Relaxed structures from a DFT study of S substituting for Al at the (211) twin boundary in θ-CuAl2

They can include metastable forms and reference structures, such as a clean host or a free molecule. Learned potentials proposed many of the starting structures, and made any amorphous part.

A periodic cell (Al95Cu48S), relaxed in r2SCAN with the first 24 atoms held:
144
Lattice="6.8402 -4.8015 0 1.689 9.603 0 0 0 28.1067" pbc="T T T"
Cu 1.464 2.077 0.713
Cu 2.308 6.878 0.713
Al 4.456 -0.753 1.02
Al 5.3 4.048 1.02
Al 5.98 -3.622 1.318
Al 6.825 1.18 1.318
Al 1.536 -0.371 1.495
Al 2.381 4.43 1.495
Al 3.8 1.877 1.702
Al 4.644 6.678 1.702
Cu 6.787 -1.255 1.821
Cu 7.631 3.546 1.821
Cu 1.587 2.341 26.371
Cu 2.431 7.142 26.371
Al 5.429 0.671 26.752
Al 6.273 5.473 26.752
Al 0.71 0.084 27.033
Al 1.554 4.885 27.033
Al 2.979 -1.721 27.088
Al 3.823 3.08 27.088
Al 6.177 -1.979 27.387
Al 7.022 2.823 27.387
Cu 3.087 0.707 27.653
Cu 3.932 5.509 27.653
Cu 5.319 0.286 3.054
Cu 6.162 5.087 3.055
Al 1.446 2.04 3.26
Al 2.291 6.84 3.258
Al 5.297 -2.198 3.701
Al 2.995 -0.589 3.675
Al 6.142 2.602 3.704
Al 3.837 4.212 3.676
Al 7.625 -0.1 4.008
Al 8.467 4.702 4.007
Cu 3.792 1.741 4.232
Cu 4.636 6.543 4.233
Cu 2.273 3.192 5.396
Cu 3.117 7.994 5.394
Al 5.276 0.198 5.603
Al 6.119 5 5.604
Al 6.776 -2.464 5.927
Al 7.62 2.337 5.93
Al 2.284 0.725 6.043
Al 3.124 5.526 6.042
Al 3.781 -1.918 6.345
Al 4.628 2.877 6.342
Cu 7.613 -0.141 6.558
Cu 8.458 4.663 6.552
Cu 5.267 -3.47 7.72
Cu 6.113 1.326 7.727
Al 2.259 3.106 7.945
Al 3.097 7.912 7.944
Al 3.76 0.47 8.273
Al 6.94 3.657 8.343
Al 4.605 5.271 8.261
Al 6.102 -1.151 8.356
Al 0.764 0.988 8.686
Al 1.616 5.779 8.685
Cu 3.754 -1.998 8.888
Cu 4.604 2.799 8.885
Cu 2.245 -0.552 10.075
Cu 3.106 4.241 10.071
Al 5.251 -3.517 10.257
Al 6.097 1.271 10.261
Al 1.597 8.157 10.537
Al 0.755 3.378 10.575
Al 3.11 1.772 10.715
Al 3.936 6.571 10.685
Al 4.578 -0.836 11.006
Al 5.446 3.962 11.006
Cu 0.743 0.892 11.241
Cu 1.594 5.675 11.236
Cu 6.908 2.401 12.343
Cu 6.056 -2.368 12.357
Al 2.2 -0.739 12.633
Al 3.094 4.097 12.619
Al 4.661 1.654 12.941
Al 7.773 4.673 12.897
Al 5.471 6.462 12.899
Al 6.902 -0.076 12.986
Al 1.456 1.939 13.316
Al 2.293 6.709 13.351
Cu 4.508 -0.781 13.536
Cu 5.419 4.056 13.559
Cu 6.305 -1.888 14.793
Cu 7.155 2.891 14.768
Al 3.251 0.761 15.022
Al 4.099 5.537 15.035
Al 2.025 3.582 15.22
Al 2.62 8.487 15.306
Al 7.072 5.3 15.487
Al 3.844 -1.911 15.699
Al 4.795 2.931 15.737
Cu 0.964 1.317 15.872
Cu 1.8 6.121 15.861
S 6.492 -0.126 16.431
Cu 2.431 -0.268 17.092
Cu 3.278 4.549 17.117
Al 6.193 -2.268 17.341
Al 7.133 2.882 17.312
Al 2.414 2.244 17.748
Al 5.592 5.402 17.719
Al 4.674 0.628 17.773
Al 3.27 7.029 17.76
Al 0.143 0.067 18.105
Al 1.143 5.083 18.194
Cu 3.921 -1.729 18.301
Cu 4.79 3.061 18.276
Cu 5.434 -3.175 19.494
Cu 6.287 1.622 19.476
Al 2.434 -0.191 19.686
Al 3.363 4.598 19.725
Al 0.946 2.471 19.999
Al 1.789 7.29 20.014
Al 5.406 -0.703 20.141
Al 6.281 4.084 20.12
Al 3.925 1.932 20.417
Al 4.78 6.757 20.43
Cu 0.094 0.15 20.639
Cu 0.936 4.947 20.64
Cu 2.434 3.471 21.799
Cu 3.272 8.276 21.814
Al 5.434 -3.105 22.035
Al 6.273 1.69 22.032
Al 3.928 -0.478 22.364
Al 1.601 1.147 22.423
Al 4.778 4.321 22.36
Al 2.439 5.948 22.427
Al 6.921 -0.979 22.762
Al 7.76 3.819 22.763
Cu 3.932 1.989 22.971
Cu 4.776 6.796 22.972
Cu 5.415 0.545 24.174
Cu 6.253 5.348 24.172
Al 2.428 3.507 24.333
Al 3.269 8.311 24.341
Al 6.903 -3.385 24.605
Al 7.747 1.417 24.612
Al 4.539 -1.783 24.826
Al 5.381 3.018 24.821
Al 3.081 0.815 25.093
Al 3.923 5.618 25.091
Cu 6.915 -0.906 25.314
Cu 7.756 3.899 25.312

A periodic cell (Al95Cu48S), relaxed in r2SCAN with the first 24 atoms held:
144
Lattice="6.8402 -4.8015 0 1.689 9.603 0 0 0 28.1067" pbc="T T T"
Cu 1.464 2.077 0.713
Cu 2.308 6.878 0.713
Al 4.456 -0.753 1.02
Al 5.3 4.048 1.02
Al 5.98 -3.622 1.318
Al 6.825 1.18 1.318
Al 1.536 -0.371 1.495
Al 2.381 4.43 1.495
Al 3.8 1.877 1.702
Al 4.644 6.678 1.702
Cu 6.787 -1.255 1.821
Cu 7.631 3.546 1.821
Cu 1.587 2.341 26.371
Cu 2.431 7.142 26.371
Al 5.429 0.671 26.752
Al 6.273 5.473 26.752
Al 0.71 0.084 27.033
Al 1.554 4.885 27.033
Al 2.979 -1.721 27.088
Al 3.823 3.08 27.088
Al 6.177 -1.979 27.387
Al 7.022 2.823 27.387
Cu 3.087 0.707 27.653
Cu 3.932 5.509 27.653
Cu 5.319 0.289 3.047
Cu 6.166 5.086 3.056
Al 1.445 2.041 3.253
Al 2.293 6.843 3.259
Al 5.3 -2.198 3.694
Al 2.998 -0.591 3.672
Al 6.145 2.6 3.704
Al 3.843 4.21 3.668
Al 7.625 -0.103 3.994
Al 8.473 4.699 4.001
Cu 3.79 1.736 4.228
Cu 4.641 6.542 4.229
Cu 2.276 3.185 5.384
Cu 3.128 7.999 5.386
Al 5.273 0.189 5.59
Al 6.125 4.997 5.605
Al 6.778 -2.466 5.918
Al 7.636 2.338 5.922
Al 3.125 5.528 6.026
Al 2.304 0.721 6.061
Al 3.791 -1.931 6.347
Al 4.628 2.876 6.33
Cu 7.61 -0.145 6.525
Cu 8.473 4.667 6.547
Cu 5.283 -3.478 7.717
Cu 6.109 1.328 7.69
Al 2.264 3.099 7.921
Al 3.133 7.918 7.933
Al 4.61 5.261 8.24
Al 6.091 -1.145 8.326
Al 3.776 0.449 8.295
Al 6.935 3.658 8.326
Al 1.628 5.788 8.604
Al 0.791 0.959 8.689
Cu 3.769 -2.039 8.899
Cu 4.612 2.799 8.87
Cu 3.103 4.243 10.021
Cu 2.286 -0.597 10.099
Al 6.109 1.266 10.218
Al 5.272 -3.583 10.262
Al 0.783 3.352 10.489
Al 1.605 8.203 10.511
Al 3.17 1.769 10.721
Al 3.989 6.519 10.735
Al 4.628 -0.862 11.016
Al 5.383 3.922 11.077
Cu 1.595 5.751 11.083
Cu 0.813 0.886 11.247
Cu 6.107 -2.414 12.323
Cu 6.976 2.398 12.322
Al 2.312 -0.701 12.674
Al 6.973 -0.118 12.88
Al 4.698 1.652 12.963
Al 7.874 4.643 12.985
Al 5.551 6.427 13.045
Al 2.428 6.681 13.287
Al 1.484 1.86 13.397
S 2.399 4.026 13.424
Cu 4.646 -0.79 13.596
Cu 5.54 4.019 13.656
Cu 6.249 -2.15 14.802
Cu 7.196 2.658 14.782
Al 3.303 0.714 15.076
Al 4.202 5.53 15.174
Al 2.688 8.387 15.332
Al 6.207 0.353 15.532
Al 1.648 3.618 15.585
Al 7.094 5.109 15.588
Al 3.97 -1.885 15.814
Al 4.815 2.883 15.794
Cu 0.979 1.235 15.914
Cu 1.849 6.087 15.998
Cu 2.435 -0.301 17.146
Cu 3.278 4.505 17.177
Al 6.289 -2.049 17.363
Al 7.141 2.738 17.362
Al 4.774 0.568 17.74
Al 2.463 2.167 17.806
Al 5.594 5.376 17.766
Al 3.291 7.007 17.832
Al 0.116 0.08 18.092
Al 0.942 4.887 18.115
Cu 3.945 -1.746 18.346
Cu 4.797 3.043 18.337
Cu 5.448 -3.213 19.487
Cu 6.289 1.591 19.508
Al 2.441 -0.22 19.703
Al 3.286 4.581 19.705
Al 0.944 2.449 20.01
Al 1.778 7.251 20.03
Al 5.43 -0.738 20.147
Al 6.276 4.061 20.148
Al 3.932 1.904 20.442
Al 4.768 6.708 20.437
Cu 0.095 0.126 20.647
Cu 0.939 4.921 20.657
Cu 2.431 3.449 21.814
Cu 3.271 8.254 21.817
Al 5.435 -3.127 22.037
Al 6.28 1.672 22.052
Al 3.924 -0.488 22.371
Al 1.594 1.127 22.43
Al 4.77 4.312 22.371
Al 2.44 5.926 22.439
Al 6.921 -0.996 22.775
Al 7.763 3.808 22.771
Cu 3.93 1.983 22.982
Cu 4.777 6.783 22.976
Cu 5.408 0.537 24.182
Cu 6.257 5.343 24.177
Al 2.429 3.507 24.342
Al 3.273 8.307 24.34
Al 6.903 -3.387 24.611
Al 7.744 1.414 24.614
Al 4.534 -1.789 24.833
Al 5.38 3.016 24.831
Al 3.077 0.809 25.096
Al 3.924 5.608 25.096
Cu 6.914 -0.907 25.317
Cu 7.758 3.897 25.317

A slab (Al95Cu48S), relaxed in r2SCAN with the first 24 atoms held:
144
Lattice="6.8402 -4.8015 0 1.689 9.603 0 0 0 39.64" pbc="T T F"
Cu 1.571 2.317 17.955
Cu 2.416 7.118 17.955
Al 5.417 0.649 18.338
Al 6.262 5.45 18.338
Al 0.703 0.057 18.611
Al 1.547 4.858 18.611
Al 2.96 -1.743 18.666
Al 3.805 3.059 18.666
Al 6.166 -2.003 18.966
Al 7.01 2.799 18.966
Cu 3.075 0.682 19.226
Cu 3.92 5.484 19.226
Cu 1.445 2.041 20.403
Cu 2.289 6.843 20.403
Al 4.431 -0.789 20.708
Al 5.276 4.013 20.708
Al 5.963 -3.666 20.989
Al 6.808 1.135 20.989
Al 1.511 -0.405 21.178
Al 2.356 4.396 21.178
Al 3.778 1.839 21.382
Al 4.623 6.64 21.382
Cu 6.763 -1.296 21.505
Cu 7.607 3.505 21.505
Cu 6.272 -1.971 6.481
Cu 7.117 2.83 6.481
Al 3.359 1.129 6.887
Al 4.205 5.931 6.887
Al 6.204 0.479 6.986
Al 7.048 5.28 6.985
Al 1.706 3.537 7.056
Al 2.551 8.338 7.055
Al 4.051 -1.522 7.248
Al 4.896 3.278 7.248
Cu 0.911 1.222 7.475
Cu 1.757 6.023 7.474
Cu 2.389 -0.256 8.723
Cu 3.235 4.545 8.722
Al 6.267 -2.079 8.971
Al 7.111 2.721 8.97
Al 4.765 0.571 9.303
Al 5.609 5.372 9.303
Al 2.396 2.205 9.427
Al 3.241 7.006 9.426
Al 0.068 0.077 9.656
Al 0.914 4.878 9.656
Cu 3.916 -1.744 9.849
Cu 4.76 3.057 9.849
Cu 5.395 -3.216 11.073
Cu 6.24 1.585 11.073
Al 2.408 -0.235 11.271
Al 3.253 4.566 11.27
Al 0.892 2.427 11.592
Al 1.736 7.229 11.592
Al 5.387 -0.745 11.688
Al 6.231 4.057 11.687
Al 3.903 1.906 11.994
Al 4.747 6.707 11.993
Cu 0.053 0.097 12.218
Cu 0.898 4.899 12.219
Cu 2.397 3.428 13.384
Cu 3.241 8.229 13.383
Al 5.398 -3.159 13.617
Al 6.242 1.641 13.617
Al 3.895 -0.513 13.933
Al 4.739 4.288 13.933
Al 1.566 1.104 14
Al 2.41 5.906 14.002
Al 6.888 -1.025 14.345
Al 7.733 3.775 14.345
Cu 3.902 1.957 14.553
Cu 4.748 6.759 14.553
Cu 5.387 0.511 15.75
Cu 6.232 5.311 15.749
Al 2.401 3.475 15.913
Al 3.246 8.275 15.913
Al 6.879 -3.412 16.192
Al 7.723 1.39 16.193
Al 4.512 -1.813 16.407
Al 5.358 2.987 16.406
Al 3.059 0.781 16.674
Al 3.903 5.584 16.672
Cu 6.894 -0.93 16.896
Cu 7.739 3.871 16.896
Cu 5.308 0.255 22.735
Cu 6.151 5.056 22.739
Al 1.434 2.009 22.948
Al 2.279 6.81 22.948
Al 2.984 -0.619 23.349
Al 5.289 -2.231 23.386
Al 6.131 2.568 23.381
Al 3.827 4.183 23.357
Al 7.618 -0.13 23.694
Al 8.457 4.666 23.688
Cu 3.785 1.71 23.922
Cu 4.627 6.509 23.924
Cu 2.278 3.164 25.088
Cu 3.115 7.971 25.079
Al 5.287 0.174 25.29
Al 6.123 4.967 25.288
Al 6.777 -2.482 25.611
Al 7.622 2.31 25.605
Al 2.285 0.698 25.727
Al 3.129 5.501 25.742
Al 3.785 -1.943 26.015
Al 4.628 2.841 26.038
Cu 7.625 -0.16 26.237
Cu 8.464 4.641 26.238
Cu 5.276 -3.495 27.404
Cu 6.131 1.306 27.414
Al 3.108 7.922 27.64
Al 2.275 3.115 27.662
Al 6.14 -1.17 28.049
Al 3.779 0.471 27.956
Al 6.951 3.635 28.033
Al 4.619 5.255 27.971
Al 0.77 0.978 28.376
Al 1.626 5.759 28.386
Cu 3.774 -2 28.526
Cu 4.616 2.787 28.574
Cu 2.271 -0.523 29.748
Cu 3.133 4.254 29.827
Al 5.296 -3.509 29.957
Al 6.12 1.3 29.973
Al 1.605 8.225 30.206
Al 0.792 3.39 30.278
Al 3.96 6.612 30.285
Al 3.137 1.78 30.39
Al 4.62 -0.888 30.618
Al 5.481 3.964 30.688
Cu 0.776 0.989 30.931
Cu 1.593 5.724 30.96
Cu 6.107 -2.349 32.119
Cu 6.941 2.485 32.111
Al 2.375 -0.264 32.317
Al 3.316 4.634 32.362
Al 6.721 0.036 32.488
Al 7.812 4.77 32.589
Al 5.442 6.509 32.587
Al 4.531 1.657 32.718
Al 2.538 7.193 32.74
Cu 4.555 -0.787 33.133
Cu 5.558 4.108 33.273
S 3.602 3.216 34.128

A slab (Al95Cu48S), relaxed in r2SCAN with the first 24 atoms held:
144
Lattice="6.8402 -4.8015 0 1.689 9.603 0 0 0 39.64" pbc="T T F"
Cu 1.571 2.317 17.955
Cu 2.416 7.118 17.955
Al 5.417 0.649 18.338
Al 6.262 5.45 18.338
Al 0.703 0.057 18.611
Al 1.547 4.858 18.611
Al 2.96 -1.743 18.666
Al 3.805 3.059 18.666
Al 6.166 -2.003 18.966
Al 7.01 2.799 18.966
Cu 3.075 0.682 19.226
Cu 3.92 5.484 19.226
Cu 1.445 2.041 20.403
Cu 2.289 6.843 20.403
Al 4.431 -0.789 20.708
Al 5.276 4.013 20.708
Al 5.963 -3.666 20.989
Al 6.808 1.135 20.989
Al 1.511 -0.405 21.178
Al 2.356 4.396 21.178
Al 3.778 1.839 21.382
Al 4.623 6.64 21.382
Cu 6.763 -1.296 21.505
Cu 7.607 3.505 21.505
Cu 6.272 -1.975 6.478
Cu 7.116 2.826 6.478
Al 3.358 1.126 6.883
Al 4.206 5.928 6.886
Al 6.204 0.475 6.98
Al 7.048 5.276 6.984
Al 1.707 3.533 7.054
Al 2.551 8.335 7.054
Al 4.052 -1.524 7.245
Al 4.896 3.275 7.246
Cu 0.911 1.219 7.473
Cu 1.757 6.02 7.471
Cu 2.39 -0.259 8.721
Cu 3.234 4.543 8.72
Al 6.267 -2.082 8.969
Al 7.111 2.719 8.968
Al 4.766 0.568 9.299
Al 5.609 5.37 9.302
Al 2.396 2.202 9.425
Al 3.241 7.003 9.424
Al 0.069 0.074 9.655
Al 0.914 4.876 9.654
Cu 3.916 -1.747 9.848
Cu 4.76 3.054 9.848
Cu 5.396 -3.218 11.072
Cu 6.24 1.583 11.071
Al 2.409 -0.237 11.269
Al 3.253 4.564 11.269
Al 0.892 2.425 11.591
Al 1.736 7.227 11.59
Al 5.387 -0.746 11.686
Al 6.231 4.055 11.686
Al 3.903 1.904 11.992
Al 4.747 6.706 11.993
Cu 0.053 0.095 12.218
Cu 0.898 4.897 12.218
Cu 2.397 3.426 13.382
Cu 3.241 8.228 13.382
Al 5.398 -3.161 13.615
Al 6.243 1.641 13.615
Al 3.895 -0.515 13.932
Al 4.74 4.287 13.932
Al 1.565 1.103 14
Al 2.411 5.905 13.998
Al 6.887 -1.027 14.344
Al 7.733 3.775 14.345
Cu 3.903 1.956 14.552
Cu 4.748 6.758 14.552
Cu 5.388 0.51 15.749
Cu 6.232 5.311 15.749
Al 2.401 3.474 15.912
Al 3.246 8.276 15.913
Al 6.879 -3.412 16.193
Al 7.724 1.389 16.192
Al 4.512 -1.814 16.407
Al 5.358 2.987 16.406
Al 3.06 0.781 16.674
Al 3.904 5.584 16.672
Cu 6.894 -0.93 16.894
Cu 7.739 3.871 16.895
Cu 5.306 0.255 22.731
Cu 6.149 5.058 22.74
Al 1.436 2.012 22.946
Al 2.282 6.811 22.948
Al 5.29 -2.23 23.386
Al 2.983 -0.618 23.355
Al 6.128 2.569 23.382
Al 3.827 4.184 23.355
Al 7.612 -0.131 23.688
Al 8.459 4.672 23.688
Cu 3.782 1.706 23.923
Cu 4.63 6.513 23.932
Cu 2.277 3.167 25.088
Cu 3.119 7.975 25.085
Al 5.283 0.163 25.283
Al 6.129 4.978 25.297
Al 6.772 -2.483 25.614
Al 7.622 2.323 25.607
Al 2.293 0.696 25.747
Al 3.124 5.508 25.734
Al 3.788 -1.941 26.041
Al 4.639 2.835 26.018
Cu 7.616 -0.154 26.229
Cu 8.466 4.646 26.234
Cu 5.29 -3.487 27.426
Cu 6.135 1.305 27.418
Al 2.268 3.106 27.633
Al 3.136 7.957 27.667
Al 4.637 5.271 27.939
Al 6.123 -1.164 28.039
Al 3.763 0.463 27.981
Al 6.975 3.647 28.05
Al 1.645 5.792 28.335
Al 0.78 0.965 28.39
Cu 4.628 2.777 28.543
Cu 3.78 -1.996 28.586
Cu 3.135 4.268 29.709
Cu 2.286 -0.517 29.856
Al 5.312 -3.505 29.993
Al 6.141 1.306 29.98
Al 0.794 3.431 30.226
Al 4.014 6.556 30.317
Al 1.632 8.263 30.261
Al 3.127 1.824 30.35
Al 5.504 3.955 30.608
Al 4.655 -0.867 30.664
Cu 0.776 1.026 30.935
Cu 1.632 5.75 30.887
Cu 7.011 2.5 32.131
Cu 6.158 -2.295 32.167
Al 3.249 4.392 32.236
Al 2.412 -0.204 32.476
Al 6.837 0.057 32.481
Al 4.641 1.721 32.595
Al 5.422 6.509 32.639
Al 7.676 4.755 32.709
Al 2.641 7.102 32.695
Cu 4.624 -0.721 33.149
Cu 5.409 4.047 33.139
S 0.854 1.204 33.528

A slab (Al95Cu48S), relaxed in r2SCAN with the first 24 atoms held:
144
Lattice="6.8402 -4.8015 0 1.689 9.603 0 0 0 39.64" pbc="T T F"
Cu 1.571 2.317 17.955
Cu 2.416 7.118 17.955
Al 5.417 0.649 18.338
Al 6.262 5.45 18.338
Al 0.703 0.057 18.611
Al 1.547 4.858 18.611
Al 2.96 -1.743 18.666
Al 3.805 3.059 18.666
Al 6.166 -2.003 18.966
Al 7.01 2.799 18.966
Cu 3.075 0.682 19.226
Cu 3.92 5.484 19.226
Cu 1.445 2.041 20.403
Cu 2.289 6.843 20.403
Al 4.431 -0.789 20.708
Al 5.276 4.013 20.708
Al 5.963 -3.666 20.989
Al 6.808 1.135 20.989
Al 1.511 -0.405 21.178
Al 2.356 4.396 21.178
Al 3.778 1.839 21.382
Al 4.623 6.64 21.382
Cu 6.763 -1.296 21.505
Cu 7.607 3.505 21.505
Cu 6.273 -1.974 6.479
Cu 7.117 2.827 6.479
Al 3.361 1.127 6.886
Al 4.205 5.929 6.885
Al 6.204 0.475 6.985
Al 7.048 5.278 6.982
Al 1.708 3.534 7.054
Al 2.551 8.336 7.055
Al 4.052 -1.525 7.247
Al 4.897 3.278 7.247
Cu 0.913 1.219 7.473
Cu 1.757 6.021 7.473
Cu 2.39 -0.258 8.721
Cu 3.235 4.543 8.721
Al 6.267 -2.081 8.969
Al 7.111 2.719 8.97
Al 4.765 0.568 9.303
Al 5.61 5.371 9.301
Al 2.397 2.203 9.425
Al 3.241 7.004 9.425
Al 0.069 0.075 9.655
Al 0.914 4.877 9.655
Cu 3.916 -1.746 9.849
Cu 4.761 3.055 9.849
Cu 5.396 -3.218 11.072
Cu 6.241 1.584 11.073
Al 2.409 -0.237 11.269
Al 3.253 4.565 11.269
Al 0.892 2.427 11.591
Al 1.737 7.228 11.591
Al 5.387 -0.746 11.688
Al 6.232 4.056 11.686
Al 3.903 1.904 11.993
Al 4.747 6.706 11.993
Cu 0.054 0.096 12.217
Cu 0.898 4.898 12.219
Cu 2.397 3.427 13.383
Cu 3.242 8.228 13.383
Al 5.398 -3.161 13.616
Al 6.243 1.641 13.617
Al 3.896 -0.515 13.932
Al 4.74 4.287 13.932
Al 1.565 1.104 13.999
Al 2.411 5.905 14.001
Al 6.888 -1.027 14.345
Al 7.734 3.775 14.345
Cu 3.904 1.957 14.552
Cu 4.748 6.758 14.553
Cu 5.387 0.509 15.749
Cu 6.231 5.31 15.748
Al 2.401 3.473 15.912
Al 3.247 8.276 15.912
Al 6.879 -3.413 16.192
Al 7.723 1.389 16.193
Al 4.514 -1.815 16.406
Al 5.358 2.986 16.407
Al 3.059 0.782 16.673
Al 3.903 5.583 16.672
Cu 6.894 -0.931 16.896
Cu 7.739 3.871 16.896
Cu 5.308 0.254 22.736
Cu 6.15 5.055 22.742
Al 1.435 2.011 22.946
Al 2.281 6.816 22.949
Al 5.291 -2.234 23.385
Al 2.984 -0.618 23.356
Al 6.136 2.57 23.387
Al 3.828 4.184 23.353
Al 7.617 -0.131 23.69
Al 8.458 4.672 23.693
Cu 3.784 1.71 23.913
Cu 4.631 6.51 23.931
Cu 2.279 3.168 25.081
Cu 3.118 7.975 25.078
Al 5.28 0.169 25.283
Al 6.129 4.974 25.304
Al 6.779 -2.483 25.617
Al 7.626 2.324 25.62
Al 2.292 0.701 25.733
Al 3.126 5.505 25.739
Al 3.793 -1.952 26.032
Al 4.625 2.843 26.024
Cu 7.615 -0.159 26.231
Cu 8.474 4.653 26.256
Cu 5.293 -3.491 27.439
Cu 6.118 1.316 27.403
Al 2.271 3.111 27.634
Al 3.135 7.938 27.642
Al 3.777 0.456 27.939
Al 6.119 -1.145 28.049
Al 4.641 5.267 27.955
Al 6.983 3.63 28.055
Al 1.63 5.793 28.321
Al 0.79 0.999 28.402
Cu 3.783 -2.006 28.572
Cu 4.632 2.777 28.576
Cu 3.135 4.273 29.721
Cu 2.31 -0.514 29.786
Al 5.313 -3.495 30.013
Al 6.124 1.259 29.991
Al 1.644 8.226 30.244
Al 3.106 1.816 30.311
Al 0.763 3.454 30.263
Al 3.971 6.587 30.321
Al 5.487 3.937 30.648
Al 4.661 -0.895 30.671
Cu 1.621 5.778 30.837
Cu 0.804 0.979 30.977
Cu 6.896 2.444 32.121
Cu 6.187 -2.294 32.257
Al 3.205 4.421 32.289
Al 2.248 -0.636 32.353
Al 7.767 4.757 32.58
Al 5.465 6.564 32.589
Al 7.12 -0.016 32.71
Al 1.865 2.239 32.862
Al 2.372 6.956 32.883
Cu 4.686 -0.534 33.128
Cu 5.475 4.166 33.094
S 2.979 0.65 34.11

A slab (Al95Cu48S), relaxed in r2SCAN with the first 24 atoms held:
144
Lattice="6.8402 -4.8015 0 1.689 9.603 0 0 0 39.64" pbc="T T F"
Cu 1.571 2.317 17.955
Cu 2.416 7.118 17.955
Al 5.417 0.649 18.338
Al 6.262 5.45 18.338
Al 0.703 0.057 18.611
Al 1.547 4.858 18.611
Al 2.96 -1.743 18.666
Al 3.805 3.059 18.666
Al 6.166 -2.003 18.966
Al 7.01 2.799 18.966
Cu 3.075 0.682 19.226
Cu 3.92 5.484 19.226
Cu 1.445 2.041 20.403
Cu 2.289 6.843 20.403
Al 4.431 -0.789 20.708
Al 5.276 4.013 20.708
Al 5.963 -3.666 20.989
Al 6.808 1.135 20.989
Al 1.511 -0.405 21.178
Al 2.356 4.396 21.178
Al 3.778 1.839 21.382
Al 4.623 6.64 21.382
Cu 6.763 -1.296 21.505
Cu 7.607 3.505 21.505
Cu 6.271 -1.973 6.479
Cu 7.115 2.829 6.48
Al 3.358 1.128 6.885
Al 4.203 5.93 6.886
Al 6.202 0.477 6.984
Al 7.046 5.279 6.983
Al 1.705 3.535 7.054
Al 2.55 8.337 7.054
Al 4.05 -1.523 7.246
Al 4.894 3.278 7.247
Cu 0.91 1.221 7.472
Cu 1.755 6.022 7.473
Cu 2.388 -0.257 8.721
Cu 3.232 4.545 8.722
Al 6.264 -2.081 8.969
Al 7.109 2.721 8.97
Al 4.763 0.57 9.301
Al 5.608 5.371 9.302
Al 2.395 2.203 9.425
Al 3.239 7.006 9.425
Al 0.067 0.076 9.654
Al 0.911 4.877 9.655
Cu 3.914 -1.745 9.848
Cu 4.759 3.056 9.848
Cu 5.394 -3.217 11.072
Cu 6.238 1.585 11.072
Al 2.407 -0.235 11.269
Al 3.252 4.566 11.27
Al 0.89 2.428 11.591
Al 1.735 7.229 11.591
Al 5.385 -0.745 11.687
Al 6.23 4.056 11.687
Al 3.901 1.906 11.994
Al 4.745 6.708 11.992
Cu 0.052 0.097 12.217
Cu 0.896 4.899 12.218
Cu 2.395 3.428 13.383
Cu 3.24 8.23 13.382
Al 5.397 -3.159 13.615
Al 6.242 1.642 13.616
Al 3.894 -0.513 13.932
Al 4.738 4.288 13.931
Al 1.565 1.105 13.998
Al 2.409 5.906 13.999
Al 6.886 -1.026 14.344
Al 7.732 3.776 14.345
Cu 3.902 1.958 14.553
Cu 4.746 6.759 14.552
Cu 5.386 0.51 15.749
Cu 6.231 5.312 15.748
Al 2.401 3.475 15.913
Al 3.246 8.277 15.912
Al 6.878 -3.411 16.191
Al 7.721 1.39 16.193
Al 4.512 -1.814 16.405
Al 5.357 2.988 16.405
Al 3.059 0.782 16.673
Al 3.903 5.583 16.672
Cu 6.893 -0.931 16.896
Cu 7.739 3.873 16.896
Cu 5.306 0.251 22.745
Cu 6.151 5.056 22.738
Al 1.438 2.011 22.944
Al 2.278 6.81 22.945
Al 5.294 -2.237 23.387
Al 2.983 -0.62 23.353
Al 6.135 2.569 23.382
Al 3.832 4.18 23.354
Al 7.618 -0.134 23.69
Al 8.459 4.67 23.684
Cu 3.785 1.708 23.923
Cu 4.63 6.509 23.925
Cu 2.279 3.168 25.079
Cu 3.116 7.968 25.072
Al 5.283 0.174 25.301
Al 6.124 4.968 25.29
Al 6.785 -2.484 25.617
Al 7.62 2.316 25.614
Al 2.281 0.704 25.738
Al 3.134 5.503 25.744
Al 3.786 -1.956 26.025
Al 4.637 2.849 26.033
Cu 7.629 -0.154 26.239
Cu 8.465 4.636 26.241
Cu 5.284 -3.496 27.416
Cu 6.136 1.314 27.419
Al 2.298 3.129 27.641
Al 3.133 7.915 27.634
Al 3.791 0.467 27.943
Al 6.124 -1.156 28.034
Al 4.647 5.246 27.965
Al 6.979 3.63 28.057
Al 0.808 0.991 28.319
Al 1.656 5.782 28.365
Cu 3.785 -2.003 28.555
Cu 4.631 2.768 28.595
Cu 2.311 -0.528 29.766
Cu 3.167 4.249 29.784
Al 5.29 -3.526 29.986
Al 6.207 1.296 29.999
Al 0.804 3.454 30.225
Al 4.035 6.566 30.321
Al 1.623 8.214 30.254
Al 3.227 1.756 30.434
Al 4.703 -0.842 30.607
Al 5.538 3.912 30.675
Cu 0.79 0.975 30.814
Cu 1.677 5.769 30.929
Cu 6.201 -2.31 32.114
Cu 6.994 2.502 32.249
Al 2.443 -0.32 32.388
Al 3.325 4.387 32.372
Al 5.501 6.807 32.643
Al 8.05 4.796 32.687
Al 2.68 7.102 32.725
Al 7.37 -0.188 32.774
Al 1.762 2.193 32.832
Cu 4.78 -0.439 33.047
Cu 5.664 4.4 33.079
S 6.099 1.162 33.978
